Relaxed point defects in Cu3SbTe4 (I-42m)

Each is one defect in a periodic cell, named by the atoms that it adds and removes. Nearby atoms may have rearranged, and its site needn't be the most stable one. Unless it was free, the lattice is the bulk crystal's, which may come from another functional.

One interstitial H atom (Cu12HSb4Te16), relaxed in r2SCAN+rVV10 with the lattice free:
33
Lattice="6.0255 6.0255 -0.0437 -5.9979 0.0593 -12.0177 -24.0786 0.1502 -23.9917" pbc="T T T"
Cu -26.97 0.275 -32.997
Te -22.28 4.622 -31.677
Te -25.619 1.908 -31.597
Sb -24.052 0.172 -30.001
Cu -21.012 3.212 -29.981
Te -22.422 1.802 -28.38
Te -19.639 4.585 -28.35
Cu -15.082 6.175 -26.983
Te -19.432 1.548 -25.654
Te -16.702 4.769 -25.622
Sb -14.99 3.178 -24.011
Te -16.649 1.518 -22.431
Te -13.324 4.843 -22.405
Cu -14.994 0.219 -21.007
Cu -17.948 3.173 -21.007
Cu -11.925 3.221 -21.023
Te -13.605 1.885 -19.659
Te -10.293 4.571 -19.623
Cu -9.048 3.061 -17.941
Te -10.517 1.593 -16.487
Te -7.7 4.41 -16.228
Cu -9.058 0.112 -15.053
Cu -11.998 3.052 -15.053
Cu -5.994 3.026 -14.965
Te -4.595 4.702 -13.68
Te -7.4 1.406 -13.605
Cu -12.024 0.086 -12.051
Cu -5.992 0.061 -11.964
Sb -2.96 3.093 -12.004
Te -4.589 1.464 -10.36
Te -1.333 4.72 -10.347
H -1.324 4.728 -7.29
Sb -0.32 5.733 -6.29

One interstitial He atom (Cu24HeSb8Te32), relaxed in r2SCAN+rVV10 with the lattice free:
65
Lattice="-12.0828 -0.0051 0.0027 6.0413 6.0413 12.0616 0.005 24.1603 24.1232" pbc="T T T"
Te -10.667 1.407 1.608
Te -4.633 1.401 1.636
Cu -3.02 3.006 5.988
Cu -9.024 3.05 6.018
Sb -6.046 6.028 6.077
Sb -0.005 6.038 6.081
Te -7.697 4.377 7.704
Te -1.669 4.36 7.672
Cu -3.023 6.026 9.045
Cu -6.048 9.051 9.045
Cu 3.009 6.045 9.055
Cu -0.001 9.039 9.059
Te -7.403 7.389 10.424
Te -1.356 7.371 10.426
Sb -9.07 9.05 12.016
Sb -3.012 9.062 12.009
Cu -6.045 12.077 12.105
Cu -0.001 12.072 12.1
Te -7.468 10.679 13.694
Te -1.403 10.67 13.708
Te -10.669 13.483 13.691
Te -4.632 13.482 13.697
Cu -6.056 9.08 15.046
Cu 0.015 9.062 15.079
Cu -3.012 12.089 15.079
Cu 3.016 12.09 15.081
Cu -6.032 15.096 15.081
Cu 0.016 15.09 15.081
Te -4.427 10.488 16.457
Te 1.621 10.47 16.459
Te -7.649 13.688 16.455
Te -1.604 13.695 16.459
Cu -3.027 15.095 18.05
Cu -9.074 15.077 18.053
Sb 0.005 18.11 18.142
Sb -6.089 18.063 18.189
Te -4.375 13.742 19.732
Te 1.657 13.731 19.734
Te -1.673 16.446 19.734
Te -7.743 16.409 19.769
Cu -3.026 18.115 21.109
Cu 3.007 18.115 21.12
Cu -6.037 21.125 21.109
Cu 0.012 21.125 21.116
Te -4.69 16.755 22.482
Te 1.339 16.759 22.488
Te -7.396 19.462 22.482
Te -1.354 19.463 22.481
Sb -9.06 21.123 24.078
Sb -3.012 21.139 24.074
Cu -6.033 24.148 24.167
Cu 0 24.151 24.154
Te -7.432 22.725 25.756
Te -1.403 22.749 25.765
Cu -9.03 24.136 27.108
Cu -3.014 24.16 27.142
Te -4.422 22.544 28.517
Te 1.613 22.548 28.519
Te -7.622 25.766 28.519
Te -1.604 25.764 28.519
He 1.493 25.645 28.707
Te -4.369 25.818 31.793
Te 1.667 25.819 31.794
Te -4.68 28.831 34.547
Te 1.352 28.839 34.542

One interstitial F atom (Cu24FSb8Te32), relaxed in r2SCAN+rVV10 with the lattice free:
65
Lattice="-12.0887 -0.0103 -0.0142 -6.0251 6.0251 12.0346 0.0488 24.149 24.0692" pbc="T T T"
Te -10.675 1.369 1.621
Te -4.622 1.388 1.621
Cu -12.08 2.976 3.01
Cu -6.037 2.985 2.993
Te -10.453 4.376 4.376
Te -4.42 4.37 4.389
Sb -12.08 6.003 6.038
Sb -6.033 6.01 6.04
Te -13.761 4.346 7.632
Te -7.673 4.343 7.64
Te -4.381 7.667 7.661
Cu -15.094 6.012 9.022
Cu -9.033 6.027 8.967
Cu -12.089 9.017 9.022
Cu -6.036 9.032 9.038
Te -13.448 7.371 10.41
Te -7.396 7.36 10.402
Sb -9.048 9.036 12.004
Sb -3.024 9.046 12.005
Cu -12.075 12.008 12.035
Cu -6.064 12.086 12.046
Te -13.472 10.623 13.656
Te -7.398 10.631 13.668
Te -10.67 13.334 13.682
Te -4.609 13.42 13.668
Cu -15.078 12.028 15.045
Cu -12.063 15.018 15.029
Cu -9.017 12.001 15.063
Cu -5.979 15.038 15.063
Te -13.694 13.656 16.426
Te -7.637 13.659 16.421
Te -10.442 16.464 16.417
Te -4.373 16.467 16.424
Cu -15.067 15.077 18.032
Cu -9.048 15.069 18.031
Sb -12.047 18.068 18.088
Sb -6.013 18.08 18.074
Te -16.448 13.709 19.667
Te -13.714 16.43 19.704
Te -7.67 16.428 19.695
Te -10.408 19.736 19.704
Te -4.347 19.72 19.675
Cu -15.058 18.103 21.085
Cu -9.035 18.083 21.072
Cu -12.082 21.08 21.085
Te -16.727 16.698 22.404
Te -10.708 16.73 22.439
Te -7.363 19.443 22.437
Te -13.49 19.512 22.494
Sb -9.039 21.095 24.039
Cu -12.011 24.122 24.069
Cu -5.971 24.091 24.055
Sb -3.148 21.269 24.2
F -4.329 22.45 25.36
Te -13.338 22.717 25.717
Te -7.416 22.694 25.69
Cu -15.021 24.11 27.063
Cu -9.013 24.109 27.062
Te -7.598 25.719 28.446
Te -13.659 25.741 28.461
Cu -15.08 27.114 30.066
Cu -9.001 27.122 30.054
Cu -12.055 27.105 33.036
Te -10.668 28.789 34.327
Te -16.701 28.774 34.439

One interstitial B atom (BCu24Sb8Te32), relaxed in r2SCAN+rVV10 with the lattice free:
65
Lattice="-0.0202 12.074 0.0152 6.0573 -6.0321 11.9831 24.2685 -0.0103 23.941" pbc="T T T"
Te 1.473 1.494 1.612
Te 1.294 7.317 1.624
Te 2.276 -1.751 4.101
Sb 6.014 5.97 5.972
Cu 3.127 8.968 6.111
Te 7.602 1.663 7.627
Te 4.334 4.384 7.648
Te 7.613 7.609 7.626
Te 4.457 -1.639 7.692
Cu 8.967 0.017 9.006
Cu 5.938 2.984 9.029
Cu 8.996 6.011 9.049
Cu 6.015 -3.127 9.057
Te 7.382 -1.425 10.365
Te 7.391 4.575 10.413
Sb 9.153 -2.924 11.979
Cu 6.142 6.087 12.028
Sb 9.09 3.025 12.093
Te 10.977 4.712 13.449
Te 13.589 1.44 13.462
Te 13.488 7.354 13.536
Te 10.785 -1.335 13.623
Cu 9.373 6.206 14.713
Cu 12.193 3.015 14.926
Cu 12.161 9.05 14.945
Cu 9.084 -0.004 14.98
Cu 15.126 6.165 15.079
Te 13.764 -1.533 16.285
Te 10.548 1.619 16.328
Te 13.813 4.395 16.342
Te 10.52 -4.337 16.364
Te 16.558 1.676 16.405
Te 16.391 7.947 16.412
Sb 17.817 6.003 17.782
Cu 15.087 2.983 18.035
Sb 12.102 6.007 17.966
Sb 18.165 12.027 17.976
Cu 15.011 -2.859 18.072
Te 19.672 7.483 19.433
Te 19.791 1.643 19.57
Te 16.516 -1.59 19.667
Te 16.418 4.435 19.656
Cu 21.17 -0.025 20.923
Cu 18.121 3.021 20.92
Cu 21.115 5.976 20.882
Cu 18.103 8.892 20.853
Te 19.59 -1.581 22.179
Te 16.722 1.412 22.298
Te 19.535 4.606 22.32
Te 16.688 -4.657 22.351
Cu 18.311 0.004 23.707
Cu 18.169 6.05 23.915
Cu 24.163 6.044 23.858
Sb 21.334 -2.854 24.004
Sb 21.211 3.033 24.004
Te 22.89 4.712 25.602
Te 23.282 -1.015 26.104
Cu 21.257 -5.937 26.904
Cu 24.262 3.055 26.975
Cu 24.46 8.96 27.172
B 24.491 -1.155 27.93
Te 25.936 4.383 28.347
Cu 27.238 2.932 29.979
Te 28.717 1.387 34.29
Te 28.854 -4.742 34.387

One interstitial O atom (Cu24OSb8Te32), relaxed in r2SCAN+rVV10 with the lattice free:
65
Lattice="-12.0976 -0.0329 0.0509 6.0149 6.0066 11.9963 -0.0349 24.0813 23.9825" pbc="T T T"
Te -10.674 1.354 1.66
Te -4.64 1.382 1.661
Cu -0.006 2.962 3.008
Cu -6.076 2.951 3.052
Te -10.527 4.37 4.451
Cu -3.048 2.995 5.925
Sb -6.06 6.006 6.089
Sb -0.024 6.031 6.086
Te -1.736 4.337 7.635
Te -7.731 4.353 7.68
Cu -9.091 6.107 8.939
Cu -3.065 6.006 9.031
Te -7.424 7.36 10.412
Te -1.367 7.352 10.382
Sb -3.119 8.971 11.935
Sb -9.121 8.987 12.011
Cu -0.144 11.917 12.119
Cu -6.053 12 12.099
Te -1.543 10.513 13.671
Te -7.46 10.576 13.67
Te -4.646 13.427 13.664
Te -10.855 13.254 13.792
Cu -9.076 11.984 15.023
Cu -6.074 15.003 15.043
Cu -3.104 11.972 15.062
Cu -0.081 14.959 15.066
Te 1.558 10.435 16.343
Te -7.692 13.599 16.414
Te -1.708 13.596 16.436
Te -10.549 16.395 16.402
Cu -3.101 15.107 17.938
Cu -9.119 15.008 18.004
Sb -6.079 18.053 18.088
Sb -0.018 18.051 18.078
Te -4.445 13.788 19.614
Te -1.736 16.388 19.645
Te 1.623 13.701 19.652
Te -7.772 16.387 19.674
Cu -0.063 15.038 21.02
Cu 5.98 15.076 21.027
Cu -3.078 18.051 21.042
Cu -9.097 18.075 21.063
Te 1.298 16.737 22.349
Te -1.292 19.341 22.328
Te -4.75 16.715 22.447
Te -7.401 19.394 22.452
Sb -2.818 21.401 23.544
Sb -9.124 21.02 24.005
Cu -0.07 24.062 24.036
Cu -6.096 24.055 24.067
O -4.321 20.398 24.243
Te -7.453 22.594 25.661
Te -1.46 22.648 25.675
Cu -9.076 24.03 27.005
Cu -3.117 24.024 27.037
Te 1.54 22.507 28.328
Te -7.7 25.631 28.439
Te -1.66 25.643 28.363
Cu 2.961 27.074 29.966
Te -4.389 25.743 31.621
Te 1.604 25.743 31.668
Cu -6.081 27.048 33.002
Cu -0.094 27.089 33.009
Te 1.216 28.933 34.19
Te -4.754 28.721 34.401

One interstitial N atom (Cu24NSb8Te32), relaxed in r2SCAN+rVV10 with the lattice free:
65
Lattice="-12.001 0.0461 -0.0228 5.9548 5.9549 -12.2168 0.1375 -23.957 24.4334" pbc="T T T"
Cu 0.045 5.852 -12.093
Te 4.582 4.601 -10.65
Te -1.463 4.539 -10.543
Sb -6.003 0.073 -6.155
Cu -3.037 3.005 -6.169
Sb 0.092 0.11 -5.95
Te -4.385 1.701 -4.437
Te 2.07 2.088 -4.432
Cu -2.989 0.018 -3.113
Cu -8.943 0.158 -3.145
Te 1.361 -1.272 -1.786
Te -4.653 -1.326 -1.712
Sb -2.999 -2.981 -0.089
Sb 2.973 -2.942 -0.087
Cu -0.121 -5.892 0.124
Te 4.617 -7.412 1.618
Te -4.612 -4.593 1.618
Te 1.432 -4.579 1.636
Te -1.434 -7.4 1.674
Cu -3.113 -6.074 3.026
Cu 2.998 -6.046 3.027
Cu -6.092 -3.094 3.026
Cu 0.007 -2.974 2.976
Te -1.587 -4.471 4.259
Te 1.617 -7.631 4.446
Te -4.489 -7.592 4.508
Te -7.61 -4.471 4.508
Cu -2.968 -8.974 6.047
Sb -5.9 -11.939 6.061
Cu 2.984 -9.045 6.082
Te 1.603 -10.426 7.731
Te -7.611 -7.593 7.678
Te -1.604 -7.565 7.691
Te -4.272 -10.321 7.78
Te -1.785 -13.814 8.475
Cu -5.815 -14.88 9.072
Cu 3.082 -11.99 9.085
Cu -5.955 -8.926 9.104
Cu 0.039 -8.946 9.085
Cu 0.163 -15.107 9.388
Cu -3.078 -11.866 9.388
Te -7.299 -10.59 10.504
Te 1.481 -13.32 10.571
Te -1.291 -10.548 10.571
Te -4.752 -13.229 10.713
Sb -2.933 -14.962 12.135
Sb 3.132 -15.01 12.13
Cu 0.055 -11.974 12.213
Te -4.518 -16.547 13.835
Te 1.495 -16.551 13.852
Cu -2.92 -17.958 15.23
Cu 3.1 -17.976 15.193
Cu 0.029 -14.986 15.243
Cu -5.929 -14.949 15.23
Te 1.603 -19.571 16.475
Te -4.295 -19.59 16.606
Te -7.561 -16.324 16.606
Te -1.557 -16.366 16.663
Cu -8.55 -20.579 17.739
Sb -6.039 -18.069 18.216
N -7.395 -19.424 18.74
Te -1.491 -19.588 19.907
Te -1.153 -22.578 22.647
Te -7.155 -22.736 22.93
Cu -11.838 -23.867 24.362
